Relaxed surfaces of W2ReSi (P4/nmm)

Miller indices refer to the conventional cell with roughly a = 3.1 Å, c = 11.7 Å. A slab's termination, or an adsorbate's site, needn't be the most stable one. Unless it was free, the lattice is the bulk crystal's, which may come from another functional.

A (001) slab (2 Re, 2 Si and 4 W atoms), relaxed in r2SCAN:
8
Lattice="3.1491 0 0 0 3.1491 0 0 0 25.169" pbc="T T F"
Si 2.362 2.362 7.383
Re 0.787 0.787 8.621
W 2.362 2.362 10.186
W 0.787 0.787 11.801
W 2.362 2.362 13.368
W 0.787 0.787 14.983
Re 2.362 2.362 16.548
Si 0.787 0.787 17.786

A (001) slab with H2O added as an adsorbate (2 H, 1 O, 8 Re, 8 Si and 16 W atoms), relaxed in r2SCAN with the first 16 atoms held:
35
Lattice="6.2982 0 0 0 6.2982 0 0 0 25.169" pbc="T T F"
Si 2.362 2.362 6.133
Si 5.511 2.362 6.133
Si 2.362 5.511 6.133
Si 5.511 5.511 6.133
Re 0.787 0.787 7.371
Re 3.936 0.787 7.371
Re 0.787 3.936 7.371
Re 3.936 3.936 7.371
W 2.362 2.362 8.936
W 5.511 2.362 8.936
W 2.362 5.511 8.936
W 5.511 5.511 8.936
W 0.787 0.787 10.551
W 3.936 0.787 10.551
W 0.787 3.936 10.551
W 3.936 3.936 10.551
W 2.362 2.362 12.108
W 5.509 2.365 12.11
W 2.365 5.509 12.11
W 5.511 5.511 12.106
W 0.789 0.788 13.674
W 3.935 3.935 13.688
W 3.937 0.789 13.764
W 0.789 3.937 13.764
Re 5.528 2.348 15.292
Re 2.357 2.356 15.29
Re 2.349 5.528 15.294
Re 5.51 5.51 15.26
Si 0.798 0.799 16.447
Si 3.942 3.941 16.449
Si 3.924 0.778 16.708
Si 0.778 3.923 16.705
O 0.541 0.554 18.319
H 5.86 0.685 18.397
H 0.681 5.879 18.414

A (001) slab with NH3 added as an adsorbate (3 H, 1 N, 8 Re, 8 Si and 16 W atoms), relaxed in r2SCAN with the first 16 atoms held:
36
Lattice="6.2982 0 0 0 6.2982 0 0 0 25.169" pbc="T T F"
Si 2.362 2.362 6.133
Si 5.511 2.362 6.133
Si 2.362 5.511 6.133
Si 5.511 5.511 6.133
Re 0.787 0.787 7.371
Re 3.936 0.787 7.371
Re 0.787 3.936 7.371
Re 3.936 3.936 7.371
W 2.362 2.362 8.936
W 5.511 2.362 8.936
W 2.362 5.511 8.936
W 5.511 5.511 8.936
W 0.787 0.787 10.551
W 3.936 0.787 10.551
W 0.787 3.936 10.551
W 3.936 3.936 10.551
W 2.363 2.363 12.108
W 5.51 2.363 12.108
W 2.363 5.51 12.108
W 5.51 5.51 12.108
W 0.788 0.787 13.676
W 3.936 3.936 13.688
W 3.937 0.787 13.764
W 0.787 3.937 13.763
Re 2.353 2.352 15.278
Re 5.521 2.353 15.278
Re 2.354 5.52 15.279
Re 5.521 5.521 15.279
Si 0.788 0.788 16.456
Si 3.936 3.936 16.452
Si 3.931 0.791 16.71
Si 0.786 3.932 16.705
N 0.71 0.739 18.373
H 6.03 0.894 18.632
H 1.002 6.107 18.675
H 1.307 1.458 18.775
